Relaxed structures from a DFT study of H2O2 adsorbed on fluorinated monoclinic HfO2(-111), with 18.3 F per nm²

They can include metastable forms and reference structures, such as a clean host or a free molecule. Learned potentials proposed many of the starting structures, and made any amorphous part.

A slab (F48H2Hf36O50), relaxed in r2SCAN+rVV10 with the first 48 atoms held:
136
Lattice="11.8704 0 0 -4.9449 11.0328 0 0 0 28" pbc="T T F"
F 9.338 1.95 5.002
F 3.736 5.632 5
F -1.868 9.308 5
F 6.496 1.331 5.55
F 0.893 5.012 5.549
F 7.156 8.689 5.55
F 2.478 2.905 5.79
F 8.741 6.584 5.793
F 3.136 10.257 5.793
F -0.059 2.375 5.91
F 6.208 6.051 5.912
F 0.603 9.726 5.913
F 7.902 3.656 6.112
F 2.297 7.333 6.113
F -3.308 11.009 6.113
F 10.588 0.273 6.436
F 4.982 3.952 6.436
F -0.624 7.63 6.437
O 4.238 0.622 6.831
Hf 9.644 2.478 6.787
O -1.368 4.301 6.831
Hf 4.039 6.155 6.787
O 4.898 7.978 6.832
Hf -1.566 9.832 6.787
Hf 6.326 0.195 7.047
Hf 0.721 3.875 7.045
Hf 6.986 7.552 7.046
Hf 3.796 2.488 7.232
Hf -1.809 6.166 7.234
Hf 4.457 9.844 7.234
F 8.348 0.873 7.5
F 2.743 4.551 7.499
F -2.862 8.229 7.502
Hf 0.484 0.349 7.714
Hf 6.749 4.027 7.713
Hf 1.143 7.705 7.713
F 1.806 2.053 7.871
O 5.873 2.157 7.941
F 8.072 5.729 7.873
O 0.267 5.835 7.941
F 2.467 9.407 7.875
O 6.533 9.512 7.942
O -0.677 2.062 8.205
O 5.588 5.74 8.205
O -0.017 9.419 8.206
O 8.494 3.226 8.455
O 2.889 6.904 8.455
O -2.716 10.583 8.455
O 3.813 2.908 9.174
O -1.791 6.595 9.166
O 4.473 10.268 9.184
O 6.615 0.213 9.509
O 0.999 3.88 9.483
O 7.258 7.562 9.483
O 0.208 0.251 9.821
O 6.483 3.924 9.818
O 0.871 7.608 9.816
Hf 5.488 1.982 10.111
Hf -0.095 5.649 10.087
Hf 6.157 9.333 10.118
O 4.205 0.423 10.263
Hf -0.288 2.316 10.296
O -1.401 4.101 10.253
Hf 5.97 5.99 10.285
O 4.87 7.772 10.277
Hf 0.376 9.679 10.304
O 9.628 1.685 10.537
Hf 8.541 3.478 10.493
O 4.022 5.361 10.509
Hf 2.921 7.141 10.508
O -1.567 9.041 10.545
Hf -2.679 10.822 10.514
Hf 8.372 0.107 10.743
Hf 2.759 3.805 10.731
Hf -2.859 7.488 10.704
O 1.771 1.846 10.976
O 8.026 5.531 10.977
O 2.425 9.2 10.989
O 1.633 5.575 11.338
O -3.958 9.258 11.333
O 7.25 1.906 11.372
O -1.182 6.524 11.629
O 4.46 2.88 11.663
O 5.081 10.188 11.693
O -0.243 2.615 12.331
O 5.981 6.186 12.341
O 0.433 9.993 12.351
O 2.624 0.034 12.618
O 8.856 3.709 12.608
O 3.272 7.356 12.586
O -3.234 7.293 12.838
F 0.162 0.074 12.932
O 2.36 3.626 12.86
F 0.791 7.437 12.914
O 3.032 10.952 12.913
Hf 1.48 1.772 13.056
Hf 7.735 5.452 13.068
Hf 2.146 9.095 13.077
F 6.424 3.701 13.181
F -0.129 4.911 13.318
F 6.214 8.537 13.327
F 5.506 1.33 13.452
Hf 7.644 1.927 13.558
Hf -1.182 6.957 13.569
O 9.67 1.499 13.738
Hf 4.382 3.307 13.675
Hf 1.907 5.618 13.726
Hf -3.624 9.261 13.738
Hf 5.163 10.627 13.688
O 3.964 5.208 13.95
O -1.528 8.848 13.88
Hf 4.851 6.993 14.028
Hf -1.393 3.326 14.069
Hf -0.725 10.697 14.058
F 3.952 9.064 14.275
F 3.183 1.789 14.376
F -2.372 5.473 14.364
F 0.324 2.116 14.679
F 6.627 5.886 14.687
F 1.046 9.537 14.7
F 8.421 3.288 14.922
F 2.634 7.128 14.882
F 0.14 6.567 15.01
F 6.654 10.137 14.993
F -2.786 10.674 14.956
F 7.245 1.015 15.234
F 1.75 4.461 15.223
F 8.198 8.067 15.224
F 5.301 3.131 15.343
F -1.026 3.865 15.839
F 5.113 7.478 15.838
F 4.535 0.141 15.856
H 8.434 0.217 15.923
O 4.41 10.879 15.883
O 10.105 0.98 16.386
H 10.709 0.525 16.995

A slab (F48H2Hf36O50), relaxed in r2SCAN+rVV10 with the first 48 atoms held:
136
Lattice="11.8704 0 0 -4.9449 11.0328 0 0 0 28" pbc="T T F"
F 9.338 1.95 5.002
F 3.736 5.632 5
F -1.868 9.308 5
F 6.496 1.331 5.55
F 0.893 5.012 5.549
F 7.156 8.689 5.55
F 2.478 2.905 5.79
F 8.741 6.584 5.793
F 3.136 10.257 5.793
F -0.059 2.375 5.91
F 6.208 6.051 5.912
F 0.603 9.726 5.913
F 7.902 3.656 6.112
F 2.297 7.333 6.113
F -3.308 11.009 6.113
F 10.588 0.273 6.436
F 4.982 3.952 6.436
F -0.624 7.63 6.437
O 4.238 0.622 6.831
Hf 9.644 2.478 6.787
O -1.368 4.301 6.831
Hf 4.039 6.155 6.787
O 4.898 7.978 6.832
Hf -1.566 9.832 6.787
Hf 6.326 0.195 7.047
Hf 0.721 3.875 7.045
Hf 6.986 7.552 7.046
Hf 3.796 2.488 7.232
Hf -1.809 6.166 7.234
Hf 4.457 9.844 7.234
F 8.348 0.873 7.5
F 2.743 4.551 7.499
F -2.862 8.229 7.502
Hf 0.484 0.349 7.714
Hf 6.749 4.027 7.713
Hf 1.143 7.705 7.713
F 1.806 2.053 7.871
O 5.873 2.157 7.941
F 8.072 5.729 7.873
O 0.267 5.835 7.941
F 2.467 9.407 7.875
O 6.533 9.512 7.942
O -0.677 2.062 8.205
O 5.588 5.74 8.205
O -0.017 9.419 8.206
O 8.494 3.226 8.455
O 2.889 6.904 8.455
O -2.716 10.583 8.455
O 3.812 2.911 9.172
O -1.793 6.593 9.167
O 4.473 10.267 9.185
O 6.614 0.212 9.506
O 0.998 3.879 9.479
O 7.258 7.561 9.489
O 0.208 0.251 9.821
O 6.481 3.925 9.816
O 0.872 7.609 9.815
Hf 5.488 1.979 10.107
Hf -0.095 5.649 10.085
Hf 6.156 9.336 10.125
O 4.205 0.422 10.256
Hf -0.288 2.315 10.295
O -1.4 4.102 10.255
Hf 5.972 5.989 10.286
O 4.871 7.773 10.284
Hf 0.375 9.679 10.301
O 9.628 1.687 10.537
Hf 8.538 3.478 10.491
O 4.025 5.361 10.514
Hf 2.921 7.14 10.508
O -1.568 9.041 10.546
Hf -2.679 10.824 10.516
Hf 8.374 0.111 10.744
Hf 2.755 3.804 10.729
Hf -2.86 7.487 10.709
O 1.763 1.85 10.98
O 8.024 5.527 10.988
O 2.428 9.202 10.99
O 1.634 5.576 11.331
O -3.954 9.26 11.338
O 7.247 1.905 11.366
O -1.174 6.528 11.629
O 4.447 2.87 11.657
O 5.086 10.206 11.698
O -0.256 2.599 12.335
O 5.984 6.19 12.346
O 0.434 9.996 12.347
O 2.631 0.049 12.614
O 8.868 3.701 12.598
O 3.273 7.352 12.59
O -3.231 7.281 12.839
O 2.354 3.629 12.861
F 0.805 7.441 12.916
O 3.039 10.966 12.914
F 0.164 0.071 12.958
Hf 1.477 1.771 13.066
F 6.412 3.707 13.117
Hf 7.74 5.438 13.085
Hf 2.149 9.112 13.071
F -0.114 4.909 13.313
F 6.213 8.527 13.297
F 5.502 1.324 13.44
Hf 7.62 1.939 13.572
Hf -1.169 6.961 13.565
Hf 4.382 3.299 13.661
Hf 1.914 5.616 13.739
Hf -3.634 9.243 13.748
Hf 5.162 10.639 13.706
O 9.649 1.508 13.839
O 3.974 5.199 13.948
O -1.531 8.846 13.876
Hf -1.398 3.337 14.05
Hf 4.854 6.986 14.001
Hf -0.732 10.695 14.057
F 3.963 9.055 14.255
F 3.182 1.796 14.386
F -2.35 5.474 14.357
F 0.311 2.115 14.681
F 6.607 5.871 14.691
F 1.044 9.531 14.693
F 8.342 3.367 14.887
F 2.687 7.1 14.908
F -2.796 10.669 14.946
F 0.166 6.562 15.001
F 6.643 10.078 14.995
F 7.247 1.033 15.241
F 1.753 4.453 15.228
F 8.204 8.034 15.221
F 5.359 3.125 15.298
F 4.534 0.144 15.849
F -1.087 3.814 15.844
F 5.192 7.584 15.802
O 4.498 10.987 15.873
H 8.547 0.352 15.97
H 4.834 9.194 16.493
O 4.502 10.003 16.934

A slab (F48H2Hf36O50), relaxed in r2SCAN+rVV10 with the first 48 atoms held:
136
Lattice="11.8704 0 0 -4.9449 11.0328 0 0 0 28" pbc="T T F"
F 9.338 1.95 5.002
F 3.736 5.632 5
F -1.868 9.308 5
F 6.496 1.331 5.55
F 0.893 5.012 5.549
F 7.156 8.689 5.55
F 2.478 2.905 5.79
F 8.741 6.584 5.793
F 3.136 10.257 5.793
F -0.059 2.375 5.91
F 6.208 6.051 5.912
F 0.603 9.726 5.913
F 7.902 3.656 6.112
F 2.297 7.333 6.113
F -3.308 11.009 6.113
F 10.588 0.273 6.436
F 4.982 3.952 6.436
F -0.624 7.63 6.437
O 4.238 0.622 6.831
Hf 9.644 2.478 6.787
O -1.368 4.301 6.831
Hf 4.039 6.155 6.787
O 4.898 7.978 6.832
Hf -1.566 9.832 6.787
Hf 6.326 0.195 7.047
Hf 0.721 3.875 7.045
Hf 6.986 7.552 7.046
Hf 3.796 2.488 7.232
Hf -1.809 6.166 7.234
Hf 4.457 9.844 7.234
F 8.348 0.873 7.5
F 2.743 4.551 7.499
F -2.862 8.229 7.502
Hf 0.484 0.349 7.714
Hf 6.749 4.027 7.713
Hf 1.143 7.705 7.713
F 1.806 2.053 7.871
O 5.873 2.157 7.941
F 8.072 5.729 7.873
O 0.267 5.835 7.941
F 2.467 9.407 7.875
O 6.533 9.512 7.942
O -0.677 2.062 8.205
O 5.588 5.74 8.205
O -0.017 9.419 8.206
O 8.494 3.226 8.455
O 2.889 6.904 8.455
O -2.716 10.583 8.455
O 3.811 2.912 9.181
O -1.793 6.588 9.175
O 4.474 10.272 9.167
O 6.598 0.203 9.484
O 1.007 3.889 9.504
O 7.263 7.555 9.481
O 0.212 0.254 9.817
O 6.474 3.93 9.82
O 0.877 7.604 9.816
Hf 5.499 1.978 10.113
Hf -0.117 5.661 10.113
Hf 6.17 9.324 10.086
O 4.212 0.418 10.285
Hf -0.285 2.325 10.302
O -1.401 4.101 10.26
Hf 5.978 5.994 10.297
O 4.864 7.778 10.255
Hf 0.366 9.667 10.287
O 9.644 1.686 10.547
Hf 8.531 3.469 10.515
O 4.023 5.363 10.541
Hf 2.933 7.154 10.495
O -1.581 9.04 10.509
Hf -2.685 10.817 10.508
Hf 8.353 0.131 10.707
Hf 2.762 3.79 10.737
Hf -2.846 7.483 10.732
O 1.769 1.846 10.991
O 8.033 5.528 10.981
O 2.42 9.205 10.989
O 7.256 1.903 11.328
O -3.974 9.251 11.332
O 1.641 5.585 11.365
O 5.087 10.202 11.628
O 4.425 2.843 11.682
O -1.146 6.561 11.662
O -0.222 2.649 12.347
O 6.014 6.287 12.337
O 0.379 9.862 12.348
O 8.889 3.716 12.619
O 3.26 7.378 12.61
O -2.344 11.012 12.586
O 3.034 10.966 12.84
F 0.135 0.09 12.909
O 2.384 3.609 12.912
F 6.429 3.757 12.917
O -3.245 7.309 12.864
Hf 1.484 1.75 13.071
Hf 7.743 5.453 13.062
Hf 2.136 9.122 13.08
F 0.819 7.378 13.19
F 5.571 1.183 13.307
F 6.148 8.593 13.321
F -0.108 5.013 13.449
Hf 2.039 5.602 13.583
Hf 5.091 10.639 13.566
Hf 7.593 1.908 13.735
Hf 4.508 3.277 13.668
Hf -1.226 6.985 13.679
Hf -3.688 9.306 13.728
O 4.071 5.17 13.84
O 9.689 1.496 13.871
O -1.633 8.888 13.961
Hf -0.745 10.671 14.014
Hf -1.384 3.348 14.064
Hf 4.876 7.011 14.069
F 3.317 1.683 14.2
F -2.426 5.469 14.381
F 3.906 9.158 14.365
F 0.387 2.187 14.694
F 6.587 5.794 14.685
F 1.016 9.574 14.697
F 2.802 7.016 14.92
F -2.943 10.808 14.896
F 6.001 2.792 14.976
F 8.434 3.314 14.957
F 6.423 10.255 15.005
F 7.545 0.715 15.223
F 8.023 8.15 15.227
F 1.615 4.776 15.251
F -0.33 6.826 15.359
F 4.501 0.255 15.801
F 5.222 7.53 15.848
O 3.666 3.315 15.863
F -1.066 3.821 15.861
H 4.033 2.604 16.418
O 3.95 4.501 16.634
H 3.051 4.879 16.646
